Relaxed structures: P42/mnm IrO2(100) on Pnma CaSc2O4(100)

5 cells of IrO2(100) on 2 of CaSc2O4(100), with [001] along [010]; the film is strained by −0.6% and −0.6% in the plane and +1.0% along its normal. The learned potential PET-MAD placed the film on the substrate, for up to three pairs of terminations. DFT then relaxed up to 6 Å on each side of the interface, with the rest of the substrate held and the rest of the film rigid, and the same atoms of each slab alone.

The interface (16 Ca, 30 Ir, 124 O and 32 Sc atoms), relaxed in r2SCAN+rVV10:
202
Lattice="3.1395 0 0 0 22.2066 0 0 0 46.08" pbc="T T F"
Ca 2.359 9.276 6.883
Ca 2.359 20.379 6.883
O 0.787 7.644 7.021
O 0.787 18.747 7.021
O 0.787 10.876 7.585
O 0.787 21.979 7.585
O 2.355 4.758 8.191
Sc 2.355 6.735 8.18
O 2.355 15.861 8.191
Sc 2.355 17.838 8.18
Sc 2.354 1.167 8.289
Sc 2.354 12.27 8.289
O 0.785 2.292 8.756
O 0.785 13.395 8.756
O 2.356 8.765 9.146
O 2.356 19.868 9.146
Sc 0.786 4.314 9.385
Sc 0.786 15.417 9.385
O 0.788 6.429 9.639
O 0.788 17.532 9.639
Sc 0.787 9.883 9.733
Sc 0.787 20.986 9.733
O 2.355 0.263 10.061
O 2.355 11.366 10.061
O 2.354 3.622 10.859
O 2.354 14.725 10.859
Ca 0.784 1.822 11.226
Ca 0.784 12.925 11.226
Ca 2.356 7.175 11.262
Ca 2.356 18.279 11.262
O 0.785 9.201 11.65
O 0.785 20.305 11.65
O 0.785 5.813 12.423
O 0.785 16.916 12.423
O 2.355 0.845 12.841
Sc 2.355 4.363 12.841
O 2.355 11.948 12.841
Sc 2.355 15.466 12.841
Sc 2.355 9.858 12.927
Sc 2.355 20.961 12.927
O 0.785 3.153 13.399
O 0.785 14.257 13.399
O 2.355 7.95 13.791
O 2.355 19.053 13.791
Sc 0.785 1.245 14.263
Sc 0.785 6.74 14.349
O 0.785 10.259 14.35
Sc 0.785 12.349 14.263
Sc 0.785 17.843 14.349
O 0.785 21.362 14.35
O 2.355 5.29 14.767
O 2.355 16.394 14.767
O 2.355 1.916 15.557
O 2.355 13.019 15.557
Ca 0.785 3.852 15.897
Ca 0.785 14.955 15.897
Ca 2.355 9.404 16.004
Ca 2.355 20.507 16.004
O 0.785 7.467 16.344
O 0.785 18.571 16.344
O 0.785 10.842 17.134
O 0.785 21.945 17.134
Sc 2.355 1.189 17.552
O 2.355 4.707 17.552
Sc 2.355 6.797 17.638
Sc 2.355 12.292 17.552
O 2.355 15.81 17.552
Sc 2.355 17.9 17.638
O 0.785 2.398 18.11
O 0.785 13.502 18.11
O 2.355 8.705 18.502
O 2.355 19.808 18.502
Sc 0.785 4.306 18.974
Sc 0.785 15.41 18.974
O 0.785 6.396 19.06
Sc 0.785 9.915 19.06
O 0.785 17.499 19.06
Sc 0.785 21.018 19.06
O 2.355 0.261 19.478
O 2.355 11.364 19.478
O 2.355 3.591 20.21
O 2.355 14.789 20.245
Ca 0.785 1.675 20.648
Ca 2.355 7.232 20.614
Ca 0.786 12.698 20.728
Ca 2.355 18.519 20.799
O 0.785 9.136 20.947
O 0.785 20.283 21.134
O 0.785 5.759 21.723
Sc 2.354 15.506 22.063
O 0.785 16.932 22.149
Sc 2.355 4.325 22.154
Sc 2.355 9.714 22.298
O 2.355 0.908 22.411
O 2.355 11.858 22.421
O 0.788 14.269 22.618
Sc 2.354 21.022 22.635
O 0.785 3.146 22.69
O 2.355 7.792 22.922
O 2.354 18.978 23.351
Sc 0.785 6.757 23.539
O 0.786 9.979 23.553
Sc 0.785 1.345 23.783
O 0.785 21.494 23.822
Sc 0.785 11.838 23.869
O 2.355 5.337 24.001
Sc 0.785 18.058 24.117
Ca 0.762 14.66 24.728
O 2.355 2.605 24.876
O 2.348 16.541 24.981
O 2.351 12.834 25.117
Ca 0.785 4.266 25.171
O 0.785 6.57 25.797
O 0.786 19.352 25.925
O 0.784 10.815 25.969
O 0.786 1.052 26.122
Ir 2.356 2.103 26.765
Ir 2.354 11.635 26.82
O 0.788 14.794 26.757
Ir 2.356 20.203 26.813
Ir 2.355 7.144 26.878
Ir 2.356 15.922 27.048
O 0.786 3.247 27.427
O 0.786 16.973 27.621
O 0.785 12.444 27.722
O 0.786 21.116 27.66
O 0.785 7.927 27.766
O 2.355 5.45 27.895
O 2.356 10.198 28.25
O 2.357 1.105 28.393
O 2.356 19.092 28.37
O 2.357 14.736 28.615
Ir 0.786 4.683 28.926
Ir 0.787 0.207 29.149
Ir 0.786 9.287 29.107
Ir 0.787 18.154 29.134
Ir 0.787 13.688 29.219
O 2.355 3.834 29.858
O 2.356 8.383 29.948
O 2.356 12.75 29.972
O 2.356 17.232 29.966
O 2.357 21.566 29.975
O 0.787 6.091 30.386
O 0.787 1.61 30.548
O 0.787 10.577 30.547
O 0.787 19.404 30.614
O 0.787 14.975 30.654
Ir 2.356 6.967 31.32
Ir 2.356 2.538 31.357
Ir 2.356 11.429 31.393
Ir 2.357 15.884 31.411
Ir 2.356 20.295 31.416
O 0.786 3.435 32.206
O 0.786 7.877 32.206
O 0.786 12.318 32.206
O 0.786 16.759 32.206
O 0.786 21.201 32.206
O 2.358 1.213 32.818
O 2.358 5.654 32.818
O 2.358 10.096 32.818
O 2.358 14.537 32.818
O 2.358 18.979 32.818
Ir 0.787 0.314 33.641
Ir 0.787 4.755 33.641
Ir 0.787 9.196 33.641
Ir 0.787 13.638 33.641
Ir 0.787 18.079 33.641
O 2.356 3.867 34.489
O 2.356 8.308 34.489
O 2.356 12.75 34.489
O 2.356 17.191 34.489
O 2.356 21.632 34.489
O 0.786 1.649 35.072
O 0.786 6.09 35.072
O 0.786 10.531 35.072
O 0.786 14.973 35.072
O 0.786 19.414 35.072
Ir 2.356 2.541 35.919
Ir 2.356 6.982 35.919
Ir 2.356 11.423 35.919
Ir 2.356 15.864 35.919
Ir 2.356 20.306 35.919
O 0.786 3.446 36.749
O 0.786 7.887 36.749
O 0.786 12.329 36.749
O 0.786 16.77 36.749
O 0.786 21.211 36.749
O 2.352 1.22 37.345
O 2.352 5.661 37.345
O 2.352 10.102 37.345
O 2.352 14.543 37.345
O 2.352 18.985 37.345
Ir 0.782 0.282 38.181
Ir 0.782 4.724 38.181
Ir 0.782 9.165 38.181
Ir 0.782 13.606 38.181
Ir 0.782 18.048 38.181
O 2.353 4.175 39.182
O 2.353 8.617 39.182
O 2.353 13.058 39.182
O 2.353 17.499 39.182
O 2.353 21.941 39.182

The strained slab of P42/mnm IrO2(100) alone (30 Ir and 60 O atoms), relaxed in r2SCAN+rVV10:
90
Lattice="3.1395 0 0 0 22.2066 0 0 0 26.88" pbc="T T F"
O 0.788 1.777 6.893
O 0.788 6.218 6.893
O 0.788 10.66 6.893
O 0.788 15.101 6.893
O 0.788 19.542 6.893
Ir 2.357 2.507 7.787
Ir 2.357 6.948 7.787
Ir 2.357 11.39 7.787
Ir 2.357 15.831 7.788
Ir 2.357 20.272 7.787
O 0.788 3.461 8.589
O 0.788 7.902 8.589
O 0.788 12.343 8.589
O 0.788 16.785 8.589
O 0.788 21.226 8.589
O 2.357 1.266 9.266
O 2.357 5.707 9.266
O 2.357 10.149 9.266
O 2.357 14.59 9.266
O 2.357 19.031 9.266
Ir 0.787 0.313 10.037
Ir 0.788 4.755 10.037
Ir 0.787 9.196 10.037
Ir 0.787 13.637 10.037
Ir 0.787 18.079 10.037
O 2.357 3.863 10.877
O 2.357 8.304 10.877
O 2.357 12.745 10.877
O 2.357 17.187 10.877
O 2.357 21.628 10.877
O 0.788 1.649 11.48
O 0.788 6.09 11.48
O 0.788 10.531 11.48
O 0.788 14.973 11.48
O 0.788 19.414 11.48
Ir 2.357 2.535 12.312
Ir 2.357 6.977 12.312
Ir 2.357 11.418 12.312
Ir 2.357 15.86 12.312
Ir 2.357 20.301 12.312
O 0.788 3.431 13.135
O 0.788 7.872 13.135
O 0.788 12.314 13.135
O 0.788 16.755 13.135
O 0.788 21.196 13.135
O 2.359 1.209 13.747
O 2.359 5.65 13.747
O 2.359 10.092 13.747
O 2.359 14.533 13.747
O 2.359 18.974 13.747
Ir 0.788 0.31 14.571
Ir 0.788 4.751 14.571
Ir 0.788 9.192 14.571
Ir 0.788 13.634 14.571
Ir 0.788 18.075 14.571
O 2.357 3.863 15.418
O 2.357 8.304 15.418
O 2.357 12.746 15.418
O 2.357 17.187 15.418
O 2.357 21.628 15.418
O 0.786 1.645 16.002
O 0.786 6.086 16.002
O 0.786 10.527 16.002
O 0.786 14.969 16.002
O 0.786 19.41 16.002
Ir 2.357 2.536 16.849
Ir 2.357 6.978 16.849
Ir 2.357 11.419 16.849
Ir 2.357 15.86 16.849
Ir 2.357 20.302 16.849
O 0.786 3.442 17.679
O 0.786 7.883 17.679
O 0.786 12.325 17.679
O 0.786 16.766 17.679
O 0.786 21.207 17.679
O 2.353 1.215 18.274
O 2.353 5.657 18.274
O 2.353 10.098 18.274
O 2.353 14.539 18.274
O 2.353 18.981 18.274
Ir 0.783 0.278 19.111
Ir 0.783 4.72 19.111
Ir 0.783 9.161 19.111
Ir 0.783 13.602 19.111
Ir 0.783 18.044 19.111
O 2.354 4.171 20.112
O 2.354 8.613 20.112
O 2.354 13.054 20.112
O 2.354 17.495 20.112
O 2.354 21.936 20.112
